Relaxed crystal structures

Cu12Hg5BeIn12S30 (Cm), relaxed in r2SCANh:
{"group": "Cm", "cell": {"a": 20.524, "b": 11.851, "c": 11.081, "beta": 105.45}, "sites": [["Be", "2a", 0.3989, 0, 0.199], ["Hg", "2a", 0.4038, 0, 0.7068], ["Hg", "4b", 0.4056, 0.3296, 0.2061], ["Hg", "4b", 0.4045, 0.3338, 0.7079], ["Cu", "2a", 0.0034, 0, 0.0015], ["Cu", "2a", 0, 0, 0.5], ["Cu", "4b", -0.0034, 0.3373, 0.0081], ["Cu", "4b", -0.0033, 0.3409, 0.4867], ["Cu", "2a", 0.1981, 0, 0.0998], ["Cu", "2a", 0.1911, 0, 0.5984], ["Cu", "4b", 0.1907, 0.334, 0.0959], ["Cu", "4b", 0.192, 0.331, 0.5981], ["In", "2a", 0.5894, 0, 0.3002], ["In", "2a", 0.594, 0, 0.7989], ["In", "4b", 0.5971, 0.334, 0.3033], ["In", "4b", 0.5935, 0.3305, 0.8017], ["In", "2a", 0.7896, 0, 0.4024], ["In", "2a", 0.7932, 0, 0.9045], ["In", "4b", 0.7956, 0.3351, 0.3966], ["In", "4b", 0.7953, 0.3368, 0.9107], ["S", "2a", 0.1003, 0, 0.1685], ["S", "2a", 0.0947, 0, 0.6693], ["S", "4b", 0.0956, 0.3333, 0.1685], ["S", "4b", 0.0928, 0.3342, 0.6608], ["S", "2a", 0.3019, 0, 0.2558], ["S", "2a", 0.2877, 0, 0.7663], ["S", "4b", 0.2876, 0.3347, 0.262], ["S", "4b", 0.2884, 0.3301, 0.7696], ["S", "2a", 0.4828, 0, 0.3611], ["S", "2a", 0.4998, 0, 0.8964], ["S", "4b", 0.5016, 0.3333, 0.3961], ["S", "4b", 0.4991, 0.3298, 0.9001], ["S", "2a", 0.6906, 0, 0.489], ["S", "2a", 0.6934, 0, 0.9872], ["S", "4b", 0.6981, 0.3353, 0.4882], ["S", "4b", 0.6938, 0.3325, 0.9888], ["S", "2a", 0.9023, 0, 0.0638], ["S", "2a", 0.8992, 0, 0.5603], ["S", "4b", 0.9001, 0.3554, 0.0829], ["S", "4b", 0.9016, 0.333, 0.5614]]}

Cu12Hg5CdIn11BS30 (P1), relaxed in r2SCANh:
{"group": "P1", "cell": {"a": 11.841, "b": 11.839, "c": 11.042, "alpha": 89.99, "beta": 103.35, "gamma": 59.87}, "sites": [["B", "1a", 0.7939, 0.6053, 0.1954], ["Cd", "1a", 0.5887, 0.5417, 0.3932], ["Hg", "1a", 0.8099, 0.5878, 0.7055], ["Hg", "1a", 0.808, 0.9338, 0.2098], ["Hg", "1a", 0.8025, 0.2601, 0.2215], ["Hg", "1a", 0.8108, 0.9299, 0.7077], ["Hg", "1a", 0.8119, 0.266, 0.7057], ["Cu", "1a", 0.0122, 0.994, 0.0031], ["Cu", "1a", 0, 0.0003, 0.5014], ["Cu", "1a", 0.9899, 0.3453, 0.0131], ["Cu", "1a", 0.992, 0.6658, 0.0123], ["Cu", "1a", 0.9906, 0.347, 0.4809], ["Cu", "1a", 0.9878, 0.6649, 0.4818], ["Cu", "1a", 0.4045, 0.7972, 0.0969], ["Cu", "1a", 0.3815, 0.8088, 0.6001], ["Cu", "1a", 0.3805, 0.1444, 0.0951], ["Cu", "1a", 0.3777, 0.4746, 0.0925], ["Cu", "1a", 0.3876, 0.1343, 0.5989], ["Cu", "1a", 0.3845, 0.4779, 0.6003], ["In", "1a", 0.1775, 0.4119, 0.2988], ["In", "1a", 0.1856, 0.406, 0.7967], ["In", "1a", 0.1998, 0.7349, 0.3087], ["In", "1a", 0.1993, 0.0645, 0.3027], ["In", "1a", 0.1852, 0.7365, 0.8005], ["In", "1a", 0.1834, 0.0799, 0.8016], ["In", "1a", 0.5764, 0.2133, 0.4022], ["In", "1a", 0.5874, 0.207, 0.9043], ["In", "1a", 0.5979, 0.8638, 0.3934], ["In", "1a", 0.5925, 0.5427, 0.9145], ["In", "1a", 0.5914, 0.865, 0.9132], ["S", "1a", 0.2088, 0.894, 0.1691], ["S", "1a", 0.1882, 0.9068, 0.6714], ["S", "1a", 0.1915, 0.2377, 0.1694], ["S", "1a", 0.1912, 0.5722, 0.1701], ["S", "1a", 0.1855, 0.2413, 0.6572], ["S", "1a", 0.1821, 0.5733, 0.658], ["S", "1a", 0.6209, 0.6922, 0.2463], ["S", "1a", 0.5771, 0.7113, 0.7678], ["S", "1a", 0.5737, 0.0481, 0.2614], ["S", "1a", 0.5699, 0.3766, 0.2577], ["S", "1a", 0.5797, 0.0384, 0.7725], ["S", "1a", 0.5793, 0.3824, 0.7724], ["S", "1a", 0.9508, 0.526, 0.3468], ["S", "1a", 0.9995, 0.5012, 0.8982], ["S", "1a", 0.0033, 0.8321, 0.3956], ["S", "1a", 0.0085, 0.1627, 0.396], ["S", "1a", 0.998, 0.8296, 0.9027], ["S", "1a", 0.9968, 0.174, 0.904], ["S", "1a", 0.3784, 0.3102, 0.4904], ["S", "1a", 0.3854, 0.3059, 0.9839], ["S", "1a", 0.3962, 0.6376, 0.4923], ["S", "1a", 0.4023, 0.9612, 0.4871], ["S", "1a", 0.3869, 0.6373, 0.988], ["S", "1a", 0.3866, 0.9754, 0.9879], ["S", "1a", 0.8075, 0.0981, 0.0631], ["S", "1a", 0.7966, 0.1027, 0.5605], ["S", "1a", 0.8007, 0.4644, 0.0962], ["S", "1a", 0.8022, 0.7363, 0.093], ["S", "1a", 0.806, 0.4303, 0.5592], ["S", "1a", 0.8041, 0.7639, 0.5641]]}

Cu14Hg6CdIn13BS35 (P1), relaxed in r2SCANh:
{"group": "P1", "cell": {"a": 10.452, "b": 13.079, "c": 11.739, "alpha": 95.34, "beta": 79, "gamma": 106.3}, "sites": [["B", "1a", 0.7989, 0.1709, 0.8842], ["Cd", "1a", 0.5936, 0.056, 0.6454], ["Hg", "1a", 0.8057, 0.4518, 0.0326], ["Hg", "1a", 0.8094, 0.7417, 0.1728], ["Hg", "1a", 0.8002, 0.0236, 0.3259], ["Hg", "1a", 0.8008, 0.3166, 0.4638], ["Hg", "1a", 0.8081, 0.6047, 0.6028], ["Hg", "1a", 0.8139, 0.8967, 0.7487], ["Cu", "1a", 0.9943, 0.0105, 0.9942], ["Cu", "1a", 0.983, 0.2786, 0.1306], ["Cu", "1a", 0.0023, 0.5756, 0.2838], ["Cu", "1a", 0.0031, 0.8611, 0.4308], ["Cu", "1a", 0.9956, 0.1458, 0.5881], ["Cu", "1a", 0.99, 0.4168, 0.7246], ["Cu", "1a", 0.0002, 0.7136, 0.8546], ["Cu", "1a", 0.3924, 0.0858, 0.9434], ["Cu", "1a", 0.3731, 0.3677, 0.0912], ["Cu", "1a", 0.3843, 0.6629, 0.2305], ["Cu", "1a", 0.3841, 0.9384, 0.3767], ["Cu", "1a", 0.3845, 0.2229, 0.5108], ["Cu", "1a", 0.3865, 0.5042, 0.6609], ["Cu", "1a", 0.3826, 0.7926, 0.8028], ["In", "1a", 0.1772, 0.2498, 0.8303], ["In", "1a", 0.19, 0.5402, 0.9778], ["In", "1a", 0.1911, 0.8322, 0.1154], ["In", "1a", 0.1841, 0.1121, 0.2664], ["In", "1a", 0.1843, 0.3967, 0.4014], ["In", "1a", 0.1881, 0.6774, 0.5532], ["In", "1a", 0.1999, 0.9659, 0.6932], ["In", "1a", 0.582, 0.3254, 0.7813], ["In", "1a", 0.5853, 0.6211, 0.9215], ["In", "1a", 0.5969, 0.9149, 0.0544], ["In", "1a", 0.5911, 0.1971, 0.1984], ["In", "1a", 0.5829, 0.4823, 0.3493], ["In", "1a", 0.5842, 0.7689, 0.4945], ["S", "1a", 0.1908, 0.0157, 0.073], ["S", "1a", 0.1769, 0.2899, 0.2139], ["S", "1a", 0.1922, 0.5814, 0.3599], ["S", "1a", 0.1921, 0.8603, 0.5059], ["S", "1a", 0.1952, 0.1465, 0.6443], ["S", "1a", 0.19, 0.4348, 0.7905], ["S", "1a", 0.1894, 0.7207, 0.9326], ["S", "1a", 0.6188, 0.105, 0.994], ["S", "1a", 0.5689, 0.3747, 0.1616], ["S", "1a", 0.5752, 0.6632, 0.306], ["S", "1a", 0.5739, 0.947, 0.4555], ["S", "1a", 0.5736, 0.233, 0.5912], ["S", "1a", 0.5782, 0.5089, 0.7387], ["S", "1a", 0.5778, 0.8008, 0.8746], ["S", "1a", 0.9532, 0.1744, 0.9598], ["S", "1a", 0.9998, 0.4579, 0.1257], ["S", "1a", 1.0041, 0.7496, 0.2676], ["S", "1a", 0.9966, 0.0341, 0.4213], ["S", "1a", 0.9968, 0.3159, 0.5536], ["S", "1a", 0.9938, 0.5922, 0.6998], ["S", "1a", 1.0037, 0.8878, 0.8402], ["S", "1a", 0.3761, 0.256, 0.9258], ["S", "1a", 0.3881, 0.5451, 0.0688], ["S", "1a", 0.3957, 0.8392, 0.2009], ["S", "1a", 0.3919, 0.1135, 0.343], ["S", "1a", 0.3843, 0.3978, 0.4908], ["S", "1a", 0.39, 0.68, 0.6392], ["S", "1a", 0.3911, 0.9679, 0.7865], ["S", "1a", 0.8011, 0.5011, 0.4073], ["S", "1a", 0.8018, 0.789, 0.5575], ["S", "1a", 0.8056, 0.0905, 0.7384], ["S", "1a", 0.7963, 0.316, 0.8519], ["S", "1a", 0.8022, 0.6339, 0.9797], ["S", "1a", 0.8062, 0.9278, 0.1245], ["S", "1a", 0.7989, 0.2093, 0.2688]]}

Cu14MgHg6In13BS35 (P1), relaxed in r2SCANh:
{"group": "P1", "cell": {"a": 10.453, "b": 13.05, "c": 11.747, "alpha": 95.24, "beta": 78.98, "gamma": 106.27}, "sites": [["B", "1a", 0.7977, 0.1709, 0.8855], ["Mg", "1a", 0.592, 0.0565, 0.6464], ["Hg", "1a", 0.8064, 0.4528, 0.0335], ["Hg", "1a", 0.81, 0.7418, 0.173], ["Hg", "1a", 0.7988, 0.0234, 0.3272], ["Hg", "1a", 0.7975, 0.3136, 0.4657], ["Hg", "1a", 0.8086, 0.6043, 0.6025], ["Hg", "1a", 0.8155, 0.9004, 0.7462], ["Cu", "1a", 0.9884, 0.0092, 0.9937], ["Cu", "1a", 0.9829, 0.2773, 0.1292], ["Cu", "1a", 0.0015, 0.5725, 0.2849], ["Cu", "1a", 0.0028, 0.8598, 0.43], ["Cu", "1a", 0.9907, 0.1437, 0.5894], ["Cu", "1a", 0.9892, 0.4164, 0.7247], ["Cu", "1a", 1.0006, 0.7144, 0.8538], ["Cu", "1a", 0.3535, 0.0812, 0.9332], ["Cu", "1a", 0.3723, 0.3683, 0.0929], ["Cu", "1a", 0.3848, 0.6636, 0.2304], ["Cu", "1a", 0.3871, 0.9391, 0.3783], ["Cu", "1a", 0.3857, 0.2216, 0.5111], ["Cu", "1a", 0.3876, 0.5038, 0.6602], ["Cu", "1a", 0.3837, 0.7945, 0.8024], ["In", "1a", 0.1761, 0.2509, 0.8284], ["In", "1a", 0.1903, 0.541, 0.9773], ["In", "1a", 0.1904, 0.8302, 0.1172], ["In", "1a", 0.1842, 0.1121, 0.268], ["In", "1a", 0.1839, 0.396, 0.4024], ["In", "1a", 0.1882, 0.677, 0.5532], ["In", "1a", 0.1999, 0.9661, 0.6912], ["In", "1a", 0.5816, 0.3239, 0.7824], ["In", "1a", 0.5853, 0.6212, 0.9213], ["In", "1a", 0.5965, 0.916, 0.0532], ["In", "1a", 0.5931, 0.1978, 0.1968], ["In", "1a", 0.5826, 0.4829, 0.35], ["In", "1a", 0.5839, 0.7701, 0.4958], ["S", "1a", 0.1802, 0.0118, 0.077], ["S", "1a", 0.1765, 0.2897, 0.2148], ["S", "1a", 0.1928, 0.581, 0.3602], ["S", "1a", 0.1925, 0.8599, 0.5048], ["S", "1a", 0.1936, 0.1467, 0.6434], ["S", "1a", 0.1902, 0.4364, 0.7897], ["S", "1a", 0.1901, 0.7222, 0.9324], ["S", "1a", 0.6228, 0.1068, 0.993], ["S", "1a", 0.5694, 0.3759, 0.1618], ["S", "1a", 0.5752, 0.6645, 0.3075], ["S", "1a", 0.5749, 0.9507, 0.4632], ["S", "1a", 0.5723, 0.2268, 0.5947], ["S", "1a", 0.5786, 0.5077, 0.7391], ["S", "1a", 0.5788, 0.8014, 0.8741], ["S", "1a", 0.954, 0.1742, 0.9581], ["S", "1a", 1.0007, 0.4573, 0.1252], ["S", "1a", 0.003, 0.747, 0.2684], ["S", "1a", 0.996, 0.0333, 0.4217], ["S", "1a", 0.9958, 0.3155, 0.5541], ["S", "1a", 0.9938, 0.5925, 0.7], ["S", "1a", 0.0036, 0.8886, 0.8386], ["S", "1a", 0.3732, 0.2576, 0.9262], ["S", "1a", 0.388, 0.5459, 0.0687], ["S", "1a", 0.3967, 0.8407, 0.2015], ["S", "1a", 0.3938, 0.1139, 0.3418], ["S", "1a", 0.3846, 0.397, 0.491], ["S", "1a", 0.3899, 0.6802, 0.6397], ["S", "1a", 0.395, 0.9706, 0.781], ["S", "1a", 0.7998, 0.4991, 0.4086], ["S", "1a", 0.8015, 0.7886, 0.5578], ["S", "1a", 0.7987, 0.0912, 0.7374], ["S", "1a", 0.7967, 0.3167, 0.8527], ["S", "1a", 0.8023, 0.6348, 0.9799], ["S", "1a", 0.8033, 0.9276, 0.1266], ["S", "1a", 0.7995, 0.2097, 0.269]]}

Cu14Hg6In14BPS34 (P1), relaxed in r2SCANh:
{"group": "P1", "cell": {"a": 10.433, "b": 13.066, "c": 11.781, "alpha": 95.28, "beta": 78.9, "gamma": 106.41}, "sites": [["B", "1a", 0.7877, 0.1696, 0.8866], ["In", "1a", 0.5923, 0.0562, 0.6462], ["Hg", "1a", 0.8019, 0.4482, 0.0341], ["Hg", "1a", 0.812, 0.7382, 0.1709], ["Hg", "1a", 0.8127, 0.0278, 0.3128], ["Hg", "1a", 0.8073, 0.3181, 0.4582], ["Hg", "1a", 0.8081, 0.6043, 0.603], ["Hg", "1a", 0.8071, 0.8871, 0.7532], ["Cu", "1a", 0.9929, 0.0104, 0.9956], ["Cu", "1a", 0.9793, 0.2766, 0.1281], ["Cu", "1a", 0.003, 0.5732, 0.283], ["Cu", "1a", 0.0048, 0.8606, 0.4277], ["Cu", "1a", 0.9924, 0.1439, 0.5854], ["Cu", "1a", 0.9884, 0.4179, 0.7247], ["Cu", "1a", 0.0014, 0.715, 0.8545], ["Cu", "1a", 0.4029, 0.0888, 0.944], ["Cu", "1a", 0.371, 0.3664, 0.0916], ["Cu", "1a", 0.3849, 0.6621, 0.23], ["Cu", "1a", 0.3893, 0.9411, 0.3743], ["Cu", "1a", 0.3858, 0.2229, 0.5109], ["Cu", "1a", 0.3863, 0.5051, 0.6611], ["Cu", "1a", 0.3834, 0.7941, 0.8019], ["In", "1a", 0.1713, 0.251, 0.8305], ["In", "1a", 0.1895, 0.5419, 0.9772], ["In", "1a", 0.1952, 0.8336, 0.1174], ["In", "1a", 0.1892, 0.1116, 0.2645], ["In", "1a", 0.1849, 0.3943, 0.4017], ["In", "1a", 0.1882, 0.6766, 0.5513], ["In", "1a", 0.194, 0.9664, 0.687], ["In", "1a", 0.5787, 0.3258, 0.7867], ["In", "1a", 0.5845, 0.6198, 0.923], ["In", "1a", 0.5974, 0.924, 0.0527], ["In", "1a", 0.5911, 0.194, 0.188], ["In", "1a", 0.5823, 0.4831, 0.3494], ["In", "1a", 0.5858, 0.7692, 0.4951], ["S", "1a", 0.1925, 0.0156, 0.0709], ["S", "1a", 0.1747, 0.2884, 0.2148], ["S", "1a", 0.1925, 0.5791, 0.3601], ["S", "1a", 0.1946, 0.8599, 0.5022], ["S", "1a", 0.1933, 0.1485, 0.6438], ["S", "1a", 0.189, 0.4371, 0.7902], ["S", "1a", 0.1907, 0.7236, 0.9333], ["P", "1a", 0.6096, 0.1055, 0.9889], ["S", "1a", 0.5671, 0.3768, 0.1639], ["S", "1a", 0.5759, 0.6651, 0.3075], ["S", "1a", 0.5805, 0.9518, 0.4584], ["S", "1a", 0.5745, 0.231, 0.5948], ["S", "1a", 0.5777, 0.5081, 0.7393], ["S", "1a", 0.5751, 0.7987, 0.8773], ["S", "1a", 0.9479, 0.1728, 0.9571], ["S", "1a", 0.9994, 0.4571, 0.1243], ["S", "1a", 1.006, 0.7479, 0.2667], ["S", "1a", 0.9983, 0.0337, 0.4186], ["S", "1a", 0.9962, 0.316, 0.5552], ["S", "1a", 0.9945, 0.5941, 0.6999], ["S", "1a", 1.0048, 0.8897, 0.8397], ["S", "1a", 0.3687, 0.2558, 0.9256], ["S", "1a", 0.3861, 0.5444, 0.0691], ["S", "1a", 0.3993, 0.8388, 0.2018], ["S", "1a", 0.3958, 0.1163, 0.3431], ["S", "1a", 0.3852, 0.398, 0.4925], ["S", "1a", 0.3902, 0.6813, 0.6386], ["S", "1a", 0.3886, 0.9696, 0.7813], ["S", "1a", 0.8004, 0.5017, 0.4085], ["S", "1a", 0.8038, 0.7896, 0.5566], ["S", "1a", 0.8019, 0.0872, 0.7351], ["S", "1a", 0.7954, 0.317, 0.8496], ["S", "1a", 0.8026, 0.6324, 0.9787], ["S", "1a", 0.8048, 0.9228, 0.1234], ["S", "1a", 0.7964, 0.211, 0.2697]]}

Cu12Hg5BeIn12S30 (P1), relaxed in r2SCANh:
{"group": "P1", "cell": {"a": 11.848, "b": 11.836, "c": 11.097, "alpha": 90.12, "beta": 103.43, "gamma": 60.01}, "sites": [["Be", "1a", 0.9919, 0.6672, 0.4916], ["Cu", "1a", 0.7988, 0.6045, 0.2079], ["Hg", "1a", 0.8063, 0.924, 0.2007], ["Hg", "1a", 0.815, 0.2697, 0.204], ["Hg", "1a", 0.8081, 0.5924, 0.7075], ["Hg", "1a", 0.81, 0.9331, 0.7084], ["Hg", "1a", 0.8062, 0.2654, 0.7076], ["Cu", "1a", 0.0032, -0.0013, 0.0012], ["Cu", "1a", 0.9952, 0.3384, 0.0047], ["Cu", "1a", 0.9954, 0.6677, 0.0044], ["Cu", "1a", -0.0012, 0.9971, 0.4984], ["Cu", "1a", 0.9972, 0.344, 0.492], ["Cu", "1a", 0.3875, 0.8052, 0.0996], ["Cu", "1a", 0.379, 0.1457, 0.0952], ["Cu", "1a", 0.3828, 0.4755, 0.0952], ["Cu", "1a", 0.3854, 0.8086, 0.5977], ["Cu", "1a", 0.386, 0.1391, 0.5974], ["Cu", "1a", 0.3784, 0.4784, 0.5962], ["In", "1a", 0.182, 0.4116, 0.3045], ["In", "1a", 0.1927, 0.7345, 0.3046], ["In", "1a", 0.1959, 0.0693, 0.3057], ["In", "1a", 0.1873, 0.4045, 0.7967], ["In", "1a", 0.188, 0.7399, 0.7988], ["In", "1a", 0.1892, 0.0733, 0.8021], ["In", "1a", 0.5815, 0.2108, 0.4002], ["In", "1a", 0.5858, 0.5432, 0.396], ["In", "1a", 0.5931, 0.867, 0.3945], ["In", "1a", 0.5887, 0.2056, 0.9044], ["In", "1a", 0.5937, 0.5387, 0.9101], ["In", "1a", 0.5921, 0.8697, 0.9099], ["S", "1a", 0.1931, 0.9019, 0.1707], ["S", "1a", 0.1892, 0.2408, 0.1706], ["S", "1a", 0.1915, 0.5705, 0.1671], ["S", "1a", 0.191, 0.9053, 0.6656], ["S", "1a", 0.1897, 0.2375, 0.6621], ["S", "1a", 0.1744, 0.5789, 0.6532], ["S", "1a", 0.5898, 0.7041, 0.257], ["S", "1a", 0.574, 0.0478, 0.2616], ["S", "1a", 0.5763, 0.3783, 0.2612], ["S", "1a", 0.5776, 0.712, 0.7655], ["S", "1a", 0.5784, 0.0422, 0.7662], ["S", "1a", 0.5722, 0.3823, 0.7663], ["S", "1a", 0.982, 0.5223, 0.3856], ["S", "1a", 0.9992, 0.8225, 0.3994], ["S", "1a", 1.0037, 0.1647, 0.3975], ["S", "1a", 1.0012, 0.5, 0.8954], ["S", "1a", 1.0011, 0.8308, 0.8975], ["S", "1a", 0.9988, 0.1692, 0.8973], ["S", "1a", 0.3861, 0.3069, 0.4894], ["S", "1a", 0.3923, 0.6379, 0.4897], ["S", "1a", 0.4, 0.9661, 0.4892], ["S", "1a", 0.3863, 0.3076, 0.9842], ["S", "1a", 0.3873, 0.639, 0.9851], ["S", "1a", 0.3882, 0.9727, 0.9891], ["S", "1a", 0.8045, 0.0984, 0.066], ["S", "1a", 0.8035, 0.4495, 0.076], ["S", "1a", 0.8032, 0.7507, 0.0738], ["S", "1a", 0.7994, 0.1012, 0.5594], ["S", "1a", 0.8012, 0.4324, 0.5587], ["S", "1a", 0.813, 0.7609, 0.5579]]}
